Relaxed structures from a DFT study of these cases:
- the reaction Sc(PMe3)* + PMe3(g) → Sc(PMe3)2* at a top Sc atom (originally bonded to 5 F) on ScF3(100) at its fivefold site
- the reaction Sc(PMe3)2* + 3 F* → Sc vacancy + ScF3(PMe3)2(g) at a top Sc atom (originally bonded to 5 F) on ScF3(100) at its fivefold site
- the reaction Sc* + 3 F* → Sc vacancy + ScF3(g) at a top Sc atom (originally bonded to 5 F) on ScF3(100) at its fivefold site
- the reaction Sc* + 3 F* + 2 PMe3(g) → Sc vacancy + ScF3(PMe3)2(g) at a top Sc atom (originally bonded to 5 F) on ScF3(100) at its fivefold site
- the etch reaction ScF3(s) + 2 PMe3(g) → ScF3(PMe3)2(g) of bulk ScF3 (Pm-3m)
- a top Sc atom (originally bonded to 5 F) carrying 1 PMe3 on ScF3(100) at its fivefold site
- a top Sc atom (originally bonded to 5 F) carrying 2 PMe3 on ScF3(100) at its fivefold site

They can include metastable forms and reference structures, such as a clean host or a free molecule. Learned potentials proposed many of the starting structures, and made any amorphous part.

A slab (C6F90H18P2Sc30), relaxed in r2SCAN+rVV10 with the first 35 atoms held:
146
Lattice="12.7155 0 0 0 12.7155 0 0 0 32.5" pbc="T T F"
F 8.837 1.39 6.002
F 1.21 3.934 6.002
F 6.298 6.477 6
F 11.379 9.02 6.001
F 3.749 11.561 6.002
Sc 8.912 1.263 7.825
Sc 1.282 3.806 7.824
Sc 6.368 6.349 7.822
Sc 11.455 8.892 7.823
Sc 3.825 11.435 7.824
F 10.866 0.598 7.906
F 0.639 1.844 7.917
F 3.237 3.141 7.907
F 5.725 4.387 7.915
F 8.323 5.684 7.906
F 10.812 6.931 7.918
F 0.694 8.227 7.903
F 3.183 9.474 7.919
F 5.78 10.771 7.904
F 8.268 12.017 7.918
F 4.487 0.663 8.087
F 6.963 1.904 8.101
F 9.573 3.205 8.089
F 12.049 4.447 8.099
F 1.943 5.748 8.091
F 4.419 6.989 8.096
F 7.029 8.292 8.088
F 9.506 9.533 8.1
F 12.117 10.835 8.087
F 1.877 12.076 8.102
Sc 0.005 0.001 8.293
Sc 5.091 2.544 8.293
Sc 10.177 5.087 8.293
Sc 2.548 7.63 8.292
Sc 7.634 10.173 8.293
F 8.997 1.129 9.975
F 1.33 3.664 9.974
F 6.445 6.227 9.983
F 11.554 8.756 9.985
F 3.944 11.279 9.977
F 12.625 0.164 10.207
F 4.958 2.725 10.191
F 10.049 5.37 10.195
F 2.465 7.815 10.204
F 7.488 10.272 10.213
F 6.941 1.863 11.82
F 12.054 4.446 11.82
F 1.899 12.031 11.846
F 9.553 3.223 11.859
Sc 1.275 3.816 11.937
F 1.929 5.726 11.873
Sc 6.372 6.323 11.93
Sc 11.457 8.885 11.928
F 9.533 9.48 11.896
Sc 3.821 11.413 11.933
F 4.433 0.621 11.984
Sc 8.901 1.271 12.033
F 4.459 6.963 12
F 6.976 8.243 12.043
F 12.092 10.8 12.03
F 3.181 3.17 12.146
Sc 5.105 2.509 12.212
F 5.751 4.426 12.214
Sc 10.189 5.058 12.206
Sc 2.552 7.597 12.248
F 3.213 9.501 12.236
Sc 7.648 10.151 12.237
F 8.303 12.014 12.218
Sc 0.029 12.714 12.237
F 10.857 0.615 12.268
F 0.682 1.905 12.268
F 8.279 5.739 12.273
F 10.847 6.991 12.303
F 0.637 8.268 12.271
F 5.732 10.787 12.333
F 8.748 1.561 13.883
F 0.913 4.225 13.926
F 3.552 11.635 13.948
F 6.254 6.386 14.031
F 11.307 9.143 14.028
F 5.309 2.326 14.195
F 10.292 4.913 14.226
F 2.56 7.312 14.193
F 7.976 9.787 14.199
F 0.346 12.544 14.213
F 3.115 3.376 14.795
F 5.339 0.244 15.694
F 3.461 9.371 15.673
F 5.756 10.385 15.675
F 0.602 2.052 15.802
Sc 1.432 3.877 15.806
Sc 3.929 11.326 15.847
Sc 6.327 6.067 15.904
Sc 11.567 9.212 15.911
F 2.928 0.73 15.963
H 9.752 1.016 15.952
Sc 4.388 2.342 15.993
F 8.273 5.526 16.018
F 0.656 8.436 16.081
F 7.841 11.944 16.058
Sc 0.832 0.057 16.195
F 5.546 4.235 16.163
Sc 10.371 5.354 16.205
Sc 7.635 9.914 16.171
F 12.12 11.065 16.222
F 12.216 4.558 16.256
F 4.56 6.835 16.337
F 10.887 7.275 16.261
Sc 2.627 7.65 16.281
H 9.108 2.582 16.362
F 1.951 5.723 16.359
F 7.107 7.936 16.397
F 9.658 9.638 16.497
F 2.036 11.231 16.549
C 9.694 1.749 16.756
H 10.691 2.087 17.052
F 2.871 3.124 17.153
Sc 6.455 12.601 17.435
F 5.595 1.796 17.55
F 4.603 11.699 17.713
F 0.248 0.414 17.917
F 10.025 4.791 17.93
F 7.115 10.652 17.981
H 10.018 11.677 17.987
F 2.613 8.025 18.092
P 8.824 1.037 18.187
C 9.945 12.439 18.764
H 10.944 0.116 18.958
H 8.323 3.163 19.225
H 3.425 0.283 19.514
C 8.976 2.325 19.463
H 10.001 2.696 19.501
H 9.537 11.975 19.663
H 4.733 10.422 19.885
H 4.221 1.779 20.01
P 5.725 12.604 20.127
C 4.107 0.72 20.243
H 8.7 1.917 20.434
C 5.365 10.892 20.636
H 6.297 10.329 20.696
H 3.682 0.61 21.243
H 6.714 1.634 21.49
C 6.598 0.555 21.588
H 4.862 10.87 21.605
H 7.587 0.105 21.681
H 6.029 0.345 22.496

A slab (C6F90H18P2Sc30), relaxed in r2SCAN+rVV10 with the first 35 atoms held:
146
Lattice="12.7155 0 0 0 12.7155 0 0 0 32.5" pbc="T T F"
F 8.837 1.39 6.002
F 1.21 3.934 6.002
F 6.298 6.477 6
F 11.379 9.02 6.001
F 3.749 11.561 6.002
Sc 8.912 1.263 7.825
Sc 1.282 3.806 7.824
Sc 6.368 6.349 7.822
Sc 11.455 8.892 7.823
Sc 3.825 11.435 7.824
F 10.866 0.598 7.906
F 0.639 1.844 7.917
F 3.237 3.141 7.907
F 5.725 4.387 7.915
F 8.323 5.684 7.906
F 10.812 6.931 7.918
F 0.694 8.227 7.903
F 3.183 9.474 7.919
F 5.78 10.771 7.904
F 8.268 12.017 7.918
F 4.487 0.663 8.087
F 6.963 1.904 8.101
F 9.573 3.205 8.089
F 12.049 4.447 8.099
F 1.943 5.748 8.091
F 4.419 6.989 8.096
F 7.029 8.292 8.088
F 9.506 9.533 8.1
F 12.117 10.835 8.087
F 1.877 12.076 8.102
Sc 0.005 0.001 8.293
Sc 5.091 2.544 8.293
Sc 10.177 5.087 8.293
Sc 2.548 7.63 8.292
Sc 7.634 10.173 8.293
F 8.996 1.128 9.975
F 1.33 3.666 9.974
F 6.442 6.229 9.983
F 11.551 8.754 9.984
F 3.943 11.285 9.981
F 12.629 0.167 10.207
F 4.957 2.713 10.192
F 10.052 5.373 10.195
F 2.467 7.809 10.205
F 7.488 10.272 10.212
F 6.945 1.875 11.82
F 12.06 4.462 11.823
F 9.567 3.22 11.856
Sc 1.277 3.816 11.938
F 1.944 5.722 11.881
Sc 6.372 6.323 11.93
Sc 11.457 8.886 11.925
F 9.536 9.492 11.898
Sc 3.821 11.414 11.937
F 1.903 12.045 11.855
F 4.443 0.617 12.003
Sc 8.9 1.273 12.033
F 4.464 6.975 12.012
F 6.986 8.24 12.043
F 12.104 10.798 12.018
F 3.178 3.159 12.147
Sc 0.027 -0.001 12.238
Sc 5.106 2.509 12.218
F 5.739 4.431 12.207
Sc 10.19 5.059 12.207
F 3.202 9.505 12.228
Sc 7.647 10.151 12.236
F 8.292 12.018 12.222
F 10.851 0.604 12.266
F 0.67 1.91 12.269
F 8.277 5.728 12.265
F 10.836 6.998 12.306
Sc 2.553 7.598 12.25
F 0.633 8.256 12.268
F 5.729 10.777 12.332
F 8.749 1.569 13.882
F 0.918 4.223 13.927
F 6.27 6.368 14.036
F 11.314 9.159 14.022
F 3.554 11.613 13.956
F 5.321 2.341 14.2
F 10.28 4.916 14.226
F 2.564 7.332 14.198
F 7.961 9.779 14.2
F 0.335 12.544 14.213
F 3.118 3.363 14.798
F 5.34 0.252 15.679
F 3.475 9.377 15.711
F 5.763 10.418 15.732
F 0.603 2.048 15.799
Sc 1.435 3.871 15.806
Sc 6.329 6.053 15.909
Sc 11.572 9.214 15.906
Sc 3.915 11.343 15.864
F 2.925 0.717 15.957
H 9.835 1.136 16.022
Sc 4.39 2.328 16
F 8.27 5.488 16.054
F 0.661 8.441 16.089
F 7.869 11.93 16.06
Sc 0.814 0.054 16.199
H 8.99 2.647 16.184
F 5.555 4.22 16.186
Sc 10.376 5.358 16.211
F 10.892 7.273 16.212
Sc 7.65 9.901 16.173
F 12.111 11.068 16.216
F 12.212 4.541 16.252
F 1.95 5.721 16.349
F 4.563 6.824 16.336
Sc 2.631 7.65 16.289
F 7.116 7.922 16.389
F 9.666 9.628 16.505
F 2.02 11.23 16.559
C 9.613 1.934 16.73
H 10.537 2.398 17.087
F 2.87 3.112 17.155
Sc 6.463 12.571 17.413
F 5.566 1.764 17.57
F 4.582 11.758 17.727
F 0.188 0.411 17.903
F 10.09 4.924 17.984
F 7.139 10.631 17.986
P 8.678 1.259 18.138
F 2.609 8 18.104
H 10.145 12.082 18.335
H 7.829 3.43 18.69
C 9.91 0.216 18.979
H 10.835 0.764 19.162
C 8.432 2.697 19.225
H 9.381 3.163 19.491
H 3.826 0.896 19.846
H 4.285 10.737 19.867
H 9.505 12.554 19.917
H 7.892 2.403 20.124
P 5.928 12.487 20.159
H 5.847 10.087 20.362
H 5.046 2.003 20.468
C 5.132 10.891 20.534
C 4.641 0.995 20.563
H 7.822 11.809 21.502
H 4.253 0.85 21.574
H 7.634 0.85 21.551
H 4.794 10.863 21.572
C 7.095 12.619 21.563
H 6.556 12.533 22.509

A slab (C6F90H18P2Sc30), relaxed in r2SCAN+rVV10 with the first 35 atoms held:
146
Lattice="12.7155 0 0 0 12.7155 0 0 0 32.5" pbc="T T F"
F 8.837 1.39 6.002
F 1.21 3.934 6.002
F 6.298 6.477 6
F 11.379 9.02 6.001
F 3.749 11.561 6.002
Sc 8.912 1.263 7.825
Sc 1.282 3.806 7.824
Sc 6.368 6.349 7.822
Sc 11.455 8.892 7.823
Sc 3.825 11.435 7.824
F 10.866 0.598 7.906
F 0.639 1.844 7.917
F 3.237 3.141 7.907
F 5.725 4.387 7.915
F 8.323 5.684 7.906
F 10.812 6.931 7.918
F 0.694 8.227 7.903
F 3.183 9.474 7.919
F 5.78 10.771 7.904
F 8.268 12.017 7.918
F 4.487 0.663 8.087
F 6.963 1.904 8.101
F 9.573 3.205 8.089
F 12.049 4.447 8.099
F 1.943 5.748 8.091
F 4.419 6.989 8.096
F 7.029 8.292 8.088
F 9.506 9.533 8.1
F 12.117 10.835 8.087
F 1.877 12.076 8.102
Sc 0.005 0.001 8.293
Sc 5.091 2.544 8.293
Sc 10.177 5.087 8.293
Sc 2.548 7.63 8.292
Sc 7.634 10.173 8.293
F 9.016 1.234 9.975
F 1.384 3.771 9.988
F 6.481 6.295 9.979
F 11.585 8.888 9.979
F 3.912 11.371 9.991
F 12.665 0.017 10.219
F 4.835 2.561 10.199
F 10.049 5.159 10.208
F 2.415 7.734 10.208
F 7.491 10.191 10.201
F 6.963 1.961 11.864
Sc 1.29 3.826 11.935
F 5.691 4.441 11.905
Sc 6.358 6.358 11.944
F 4.471 7.077 11.874
Sc 11.479 8.905 11.939
Sc 3.852 11.448 11.94
Sc 8.906 1.278 12.038
F 0.65 1.929 12.026
F 12.107 4.511 12.027
F 10.816 7.007 11.961
F 9.57 9.569 11.975
F 1.948 12.104 12.041
F 8.256 12.058 11.952
F 9.611 3.221 12.13
F 1.96 5.718 12.139
F 7.057 8.253 12.095
F 4.48 0.638 12.162
F 10.86 0.618 12.235
Sc 5.117 2.561 12.221
Sc 10.177 5.116 12.246
F 3.167 9.568 12.165
Sc 7.668 10.189 12.232
F 5.731 10.775 12.237
F 12.154 10.808 12.249
Sc 0.027 0.023 12.252
F 3.169 3.177 12.327
F 8.254 5.726 12.293
Sc 2.581 7.642 12.259
F 0.659 8.249 12.253
F 8.665 1.274 13.901
F 5.934 6.036 13.938
F 1.051 3.787 14.045
F 11.261 8.718 13.963
F 3.826 11.464 14.047
F 0.38 0.287 14.227
F 5.24 2.614 14.245
F 10.331 5.366 14.233
F 2.831 7.535 14.208
F 7.86 10.394 14.216
F 6.822 8.207 14.801
F 0.801 8.534 15.67
F 9.926 10.422 15.73
F 12.503 10.829 15.738
F 8.119 5.692 15.813
Sc 6.299 6.529 15.815
Sc 0.965 3.942 15.939
Sc 11.562 9 15.875
Sc 4.121 11.427 15.923
H 9.071 2.068 15.974
F 9.461 8.006 15.97
Sc 7.847 9.478 16.014
F 10.947 0.203 16.097
F 4.674 0.648 16.098
Sc 4.825 2.747 16.234
F 5.623 4.59 16.245
F 1.736 5.737 16.183
Sc 10.117 5.898 16.205
F 5.95 10.637 16.182
Sc 0.264 12.711 16.205
F 2.903 3.253 16.265
F 11.821 4.473 16.251
Sc 2.524 7.713 16.294
F 3.348 9.642 16.267
H 7.517 1.432 16.449
F 4.456 7.046 16.385
F 2.247 12.19 16.427
F 0.542 2.022 16.495
F 11.668 7.096 16.541
C 8.366 2.021 16.804
H 8.04 3.023 17.099
F 7.058 7.964 17.164
Sc 10.297 11.528 17.473
F 8.382 10.673 17.586
F 11.182 9.666 17.746
F 9.755 5.338 17.932
H 11.16 2.408 17.991
F 5.348 2.455 17.983
F 12.244 12.197 18.02
F 2.154 7.784 18.105
P 9.116 1.168 18.225
C 10.413 2.319 18.78
H 10.004 3.311 18.98
H 7.023 0.604 19.296
C 7.836 1.297 19.513
H 7.425 2.307 19.535
H 9.882 8.503 19.568
H 10.9 1.922 19.672
H 12.478 9.781 19.896
H 8.402 9.318 20.08
P 10.311 10.8 20.166
C 9.463 9.192 20.3
H 8.263 1.055 20.485
C 12.026 10.422 20.651
H 12.6 11.347 20.698
H 9.58 8.771 21.3
H 12.056 9.923 21.622
C 9.678 11.686 21.635
H 8.598 11.807 21.557
H 10.135 12.673 21.711
H 9.904 11.122 22.543

A slab (C6F90H18P2Sc30), relaxed in r2SCAN+rVV10 with the first 35 atoms held:
146
Lattice="12.7155 0 0 0 12.7155 0 0 0 32.5" pbc="T T F"
F 8.837 1.39 6.002
F 1.21 3.934 6.002
F 6.298 6.477 6
F 11.379 9.02 6.001
F 3.749 11.561 6.002
Sc 8.912 1.263 7.825
Sc 1.282 3.806 7.824
Sc 6.368 6.349 7.822
Sc 11.455 8.892 7.823
Sc 3.825 11.435 7.824
F 10.866 0.598 7.906
F 0.639 1.844 7.917
F 3.237 3.141 7.907
F 5.725 4.387 7.915
F 8.323 5.684 7.906
F 10.812 6.931 7.918
F 0.694 8.227 7.903
F 3.183 9.474 7.919
F 5.78 10.771 7.904
F 8.268 12.017 7.918
F 4.487 0.663 8.087
F 6.963 1.904 8.101
F 9.573 3.205 8.089
F 12.049 4.447 8.099
F 1.943 5.748 8.091
F 4.419 6.989 8.096
F 7.029 8.292 8.088
F 9.506 9.533 8.1
F 12.117 10.835 8.087
F 1.877 12.076 8.102
Sc 0.005 0.001 8.293
Sc 5.091 2.544 8.293
Sc 10.177 5.087 8.293
Sc 2.548 7.63 8.292
Sc 7.634 10.173 8.293
F 9.014 1.233 9.974
F 1.382 3.77 9.989
F 6.479 6.296 9.978
F 11.583 8.887 9.977
F 3.911 11.371 9.991
F 12.667 0.019 10.219
F 4.837 2.56 10.2
F 10.051 5.16 10.208
F 2.416 7.734 10.208
F 7.491 10.191 10.201
F 6.97 1.986 11.866
Sc 1.289 3.828 11.935
F 5.665 4.451 11.907
Sc 6.357 6.36 11.945
F 4.477 7.1 11.877
Sc 11.478 8.907 11.938
Sc 3.851 11.449 11.94
Sc 8.905 1.281 12.035
F 0.626 1.938 12.031
F 12.112 4.532 12.028
F 10.794 7.016 11.964
F 9.575 9.59 11.975
F 1.954 12.127 12.044
F 8.232 12.067 11.953
F 9.63 3.217 12.127
F 1.979 5.713 12.138
F 7.075 8.249 12.097
F 4.501 0.633 12.162
F 10.852 0.599 12.231
Sc 5.115 2.563 12.221
Sc 10.176 5.118 12.246
F 0.651 8.231 12.25
F 3.143 9.577 12.166
Sc 7.667 10.191 12.233
F 5.723 10.755 12.236
F 12.171 10.804 12.245
Sc 0.026 0.024 12.253
F 3.16 3.158 12.326
F 8.247 5.708 12.29
Sc 2.58 7.644 12.259
F 8.669 1.279 13.899
F 5.937 6.042 13.938
F 1.049 3.791 14.045
F 11.26 8.727 13.96
F 3.828 11.468 14.048
F 0.371 0.284 14.229
F 5.237 2.616 14.246
F 10.327 5.366 14.233
F 2.829 7.537 14.207
F 7.858 10.4 14.217
F 6.82 8.213 14.805
F 0.8 8.539 15.67
F 9.918 10.421 15.736
F 12.492 10.831 15.749
F 8.117 5.692 15.816
Sc 6.299 6.535 15.817
Sc 0.961 3.945 15.939
Sc 11.558 8.997 15.875
Sc 4.118 11.43 15.924
H 9.02 2.022 15.982
F 9.465 8.004 15.968
Sc 7.847 9.486 16.017
F 10.944 0.206 16.112
F 4.672 0.65 16.103
Sc 0.26 -0.001 16.21
Sc 4.821 2.752 16.235
F 5.619 4.594 16.245
F 1.733 5.74 16.183
Sc 10.115 5.898 16.206
F 5.95 10.645 16.187
F 2.898 3.256 16.263
F 11.816 4.472 16.253
Sc 2.521 7.716 16.293
F 3.346 9.645 16.267
H 7.487 1.326 16.443
F 4.455 7.051 16.385
F 2.244 12.193 16.426
F 0.537 2.025 16.498
F 11.672 7.092 16.535
C 8.31 1.949 16.805
H 7.942 2.937 17.094
F 7.061 7.967 17.165
Sc 10.303 11.52 17.483
F 8.384 10.665 17.598
F 11.179 9.654 17.749
F 9.756 5.347 17.937
H 11.079 2.439 18.009
F 5.335 2.465 17.988
F 12.248 12.194 18.028
F 2.151 7.787 18.104
P 9.079 1.13 18.236
C 10.331 2.326 18.795
H 9.889 3.304 18.99
H 7.023 0.458 19.314
C 7.787 1.209 19.515
H 7.31 2.19 19.511
H 9.853 8.504 19.575
H 10.826 1.949 19.691
H 12.48 9.743 19.886
H 8.396 9.341 20.117
P 10.329 10.792 20.175
C 9.458 9.197 20.318
H 8.224 1.018 20.494
C 12.042 10.39 20.644
H 12.63 11.308 20.687
H 9.586 8.769 21.314
H 12.074 9.891 21.615
C 9.725 11.689 21.649
H 8.644 11.813 21.59
H 10.186 12.675 21.71
H 9.965 11.13 22.556

A slab (C6F90H18P2Sc30), relaxed in r2SCAN+rVV10 with the first 35 atoms held:
146
Lattice="12.7155 0 0 0 12.7155 0 0 0 32.5" pbc="T T F"
F 8.837 1.39 6.002
F 1.21 3.934 6.002
F 6.298 6.477 6
F 11.379 9.02 6.001
F 3.749 11.561 6.002
Sc 8.912 1.263 7.825
Sc 1.282 3.806 7.824
Sc 6.368 6.349 7.822
Sc 11.455 8.892 7.823
Sc 3.825 11.435 7.824
F 10.866 0.598 7.906
F 0.639 1.844 7.917
F 3.237 3.141 7.907
F 5.725 4.387 7.915
F 8.323 5.684 7.906
F 10.812 6.931 7.918
F 0.694 8.227 7.903
F 3.183 9.474 7.919
F 5.78 10.771 7.904
F 8.268 12.017 7.918
F 4.487 0.663 8.087
F 6.963 1.904 8.101
F 9.573 3.205 8.089
F 12.049 4.447 8.099
F 1.943 5.748 8.091
F 4.419 6.989 8.096
F 7.029 8.292 8.088
F 9.506 9.533 8.1
F 12.117 10.835 8.087
F 1.877 12.076 8.102
Sc 0.005 0.001 8.293
Sc 5.091 2.544 8.293
Sc 10.177 5.087 8.293
Sc 2.548 7.63 8.292
Sc 7.634 10.173 8.293
F 1.389 3.631 9.941
F 9.001 1.122 9.988
F 6.463 6.248 10
F 11.512 8.797 9.967
F 3.899 11.343 10.029
F 12.546 0.215 10.199
F 5.112 2.645 10.209
F 9.903 5.17 10.181
F 2.473 7.797 10.196
F 7.559 10.38 10.219
F 12.019 4.351 11.622
Sc 8.93 1.248 11.891
Sc 1.257 3.814 11.892
F 1.862 5.736 11.905
Sc 11.451 8.902 11.941
F 9.505 9.522 11.939
F 12.013 10.848 11.911
F 1.864 12.037 11.903
F 4.419 0.669 12.001
Sc 6.386 6.341 11.974
F 4.448 6.923 11.968
F 6.971 8.288 12.032
Sc 3.808 11.44 12.039
F 7.036 1.833 12.08
F 3.217 3.26 12.13
F 10.893 6.959 12.067
F 0.686 1.885 12.238
Sc 5.092 2.536 12.245
F 9.484 3.142 12.154
F 5.845 4.397 12.173
Sc 10.222 5.076 12.191
Sc 2.556 7.611 12.247
F 0.654 8.325 12.206
F 3.254 9.503 12.218
Sc 0.012 12.703 12.224
F 10.797 0.689 12.332
F 8.31 5.736 12.297
Sc 7.635 10.17 12.275
F 5.757 10.874 12.266
F 8.337 12.107 12.379
F 0.746 4.146 13.829
F 6.228 6.433 14.021
F 11.261 9.055 13.962
F 3.598 11.634 14.042
F 10.621 4.904 14.087
F 5.377 2.241 14.199
F 2.582 7.432 14.182
F 0.067 12.366 14.169
F 7.709 9.966 14.258
F 2.619 2.613 14.688
F 4.469 4.587 14.839
F 9.785 7.061 14.944
F 10.767 0.691 15.645
F 9.684 3.135 15.578
Sc 1.192 3.697 15.687
F 5.474 10.451 15.729
Sc 4.274 2.744 15.824
Sc 5.827 5.758 15.83
Sc 10.999 8.428 15.831
F 0.264 8.035 15.874
Sc 9.912 5.2 15.995
F 7.872 5.282 16.006
F 1.645 5.581 16.025
H 7.411 1.519 16.091
F 0.258 1.892 16.084
F 2.864 9.493 16.057
Sc 3.648 11.388 16.14
H 8.238 12.676 16.09
F 4.213 0.79 16.186
F 11.977 4.171 16.211
Sc 7.187 9.5 16.205
Sc 12.412 12.323 16.161
Sc 2.248 7.559 16.278
F 11.679 10.475 16.304
F 4.188 6.729 16.405
F 6.633 7.614 16.431
F 9.231 9.223 16.381
F 1.652 12.007 16.366
C 7.678 0.661 16.712
F 5.621 3.919 16.848
Sc 10.967 2.346 16.931
F 2.727 3.33 17.021
F 10.868 6.744 17.031
H 6.782 0.175 17.103
F 10.007 4.176 17.734
F 11.843 0.461 17.844
F 7.258 10.372 17.819
F 4.03 11.412 17.941
P 8.754 1.239 18.067
F 1.997 7.522 18.105
H 7.41 3.2 18.445
H 1.159 4.913 18.545
H 9.528 11.727 18.553
H 12.241 5.517 18.819
C 7.652 2.315 19.033
H 1.812 2.115 19.071
C 8.989 12.489 19.115
P 12.346 3.135 19.204
C 0.287 4.833 19.195
H 6.732 1.787 19.293
H 8.032 12.072 19.427
C 1.012 2.118 19.812
H 0.672 1.092 19.949
H 8.154 2.634 19.947
H 9.587 0.045 19.986
H 0.591 5.14 20.198
H 10.362 3.838 20.369
C 11.183 3.162 20.609
H 10.781 2.162 20.779
H 1.402 2.506 20.756
H 11.68 3.503 21.52

A slab (C6F90H18P2Sc30), relaxed in r2SCAN+rVV10 with the first 35 atoms held:
146
Lattice="12.7155 0 0 0 12.7155 0 0 0 32.5" pbc="T T F"
F 8.837 1.39 6.002
F 1.21 3.934 6.002
F 6.298 6.477 6
F 11.379 9.02 6.001
F 3.749 11.561 6.002
Sc 8.912 1.263 7.825
Sc 1.282 3.806 7.824
Sc 6.368 6.349 7.822
Sc 11.455 8.892 7.823
Sc 3.825 11.435 7.824
F 10.866 0.598 7.906
F 0.639 1.844 7.917
F 3.237 3.141 7.907
F 5.725 4.387 7.915
F 8.323 5.684 7.906
F 10.812 6.931 7.918
F 0.694 8.227 7.903
F 3.183 9.474 7.919
F 5.78 10.771 7.904
F 8.268 12.017 7.918
F 4.487 0.663 8.087
F 6.963 1.904 8.101
F 9.573 3.205 8.089
F 12.049 4.447 8.099
F 1.943 5.748 8.091
F 4.419 6.989 8.096
F 7.029 8.292 8.088
F 9.506 9.533 8.1
F 12.117 10.835 8.087
F 1.877 12.076 8.102
Sc 0.005 0.001 8.293
Sc 5.091 2.544 8.293
Sc 10.177 5.087 8.293
Sc 2.548 7.63 8.292
Sc 7.634 10.173 8.293
F 9.014 1.275 9.956
F 1.291 3.663 9.961
F 6.432 6.165 9.963
F 11.565 8.777 9.971
F 3.892 11.328 9.97
F 12.545 0.254 10.207
F 5.178 2.599 10.22
F 10.103 5.116 10.226
F 2.424 7.77 10.201
F 7.536 10.34 10.198
F 6.908 8.316 11.668
F 12.152 10.845 11.847
Sc 8.913 1.244 11.855
Sc 1.284 3.806 11.904
F 1.906 5.707 11.944
Sc 6.362 6.407 11.924
F 4.414 6.959 11.939
Sc 11.452 8.915 11.935
F 9.586 9.652 11.851
Sc 3.846 11.431 11.931
F 8.269 12.118 11.892
F 1.906 12.152 11.912
F 4.536 0.624 11.996
F 3.191 3.128 12.044
F 9.554 3.136 12.095
F 12.093 4.469 12.08
F 10.747 7.014 12.12
F 5.703 4.459 12.156
F 8.257 5.711 12.248
F 3.169 9.527 12.168
Sc 0.007 12.711 12.23
F 0.591 1.926 12.25
F 7.072 1.913 12.32
Sc 5.111 2.546 12.271
Sc 10.168 5.088 12.289
Sc 2.54 7.613 12.257
F 0.619 8.236 12.25
Sc 7.675 10.131 12.297
F 5.728 10.774 12.281
F 10.75 0.621 12.4
F 6.269 6.77 13.94
F 8.043 8.751 13.862
F 11.443 9.392 13.933
F 3.534 11.535 13.935
F 1.454 3.906 13.972
F 7.898 11.125 14.14
F 4.836 2.369 14.24
F 10.206 4.68 14.237
F 2.593 7.382 14.206
F 0.092 12.574 14.244
F 6.272 4.381 14.841
F 11.291 6.994 14.779
F 5.718 9.942 15.226
F 5.459 12.688 15.502
Sc 7.722 9.712 15.562
Sc 4.193 11.119 15.746
F 8.474 5.955 15.834
Sc 6.465 6.172 15.812
Sc 11.548 8.711 15.797
Sc 1.392 3.757 15.871
H 10.018 0.247 16.037
F 3.187 9.435 16.017
F 0.875 1.82 16.056
H 9.54 1.957 16.14
Sc 5.373 3.061 16.081
F 12.279 4.472 16.089
Sc 10.466 5.56 16.084
F 4.563 6.766 16.097
F 9.669 9.498 16.107
F 7.024 1.915 16.163
F 3.338 3.331 16.233
F 0.706 8.149 16.165
F 12.326 10.647 16.23
Sc 0.53 12.454 16.241
Sc 2.66 7.501 16.341
F 1.957 5.57 16.403
F 2.433 12.059 16.352
F 7.064 8.024 16.476
C 9.994 1.13 16.684
F 7.508 11.248 16.886
H 11.001 1.417 16.992
F 10.879 7.289 17.138
F 5.908 4.679 17.189
Sc 6.43 0.236 17.287
F 10 4.42 17.486
F 5.076 1.741 17.633
F 4.912 11.503 17.585
F 0.005 0.096 17.982
P 8.98 0.761 18.159
F 2.79 7.685 18.178
H 9.729 11.185 18.225
H 9.004 3.06 18.897
C 9.801 12.032 18.907
H 10.852 12.246 19.105
C 9.379 2.12 19.298
H 10.462 2.207 19.407
H 3.602 12.384 19.534
H 5.448 10.136 19.619
H 9.297 11.767 19.838
P 5.966 12.46 19.986
H 4.087 1.238 20.183
C 4.219 0.16 20.285
H 8.931 1.927 20.272
H 7.086 10.329 20.259
C 6.055 10.675 20.347
H 3.903 12.558 21.281
C 6.791 0.491 21.436
H 6.734 1.578 21.377
H 5.69 10.46 21.353
H 7.842 0.201 21.467
H 6.309 0.161 22.358
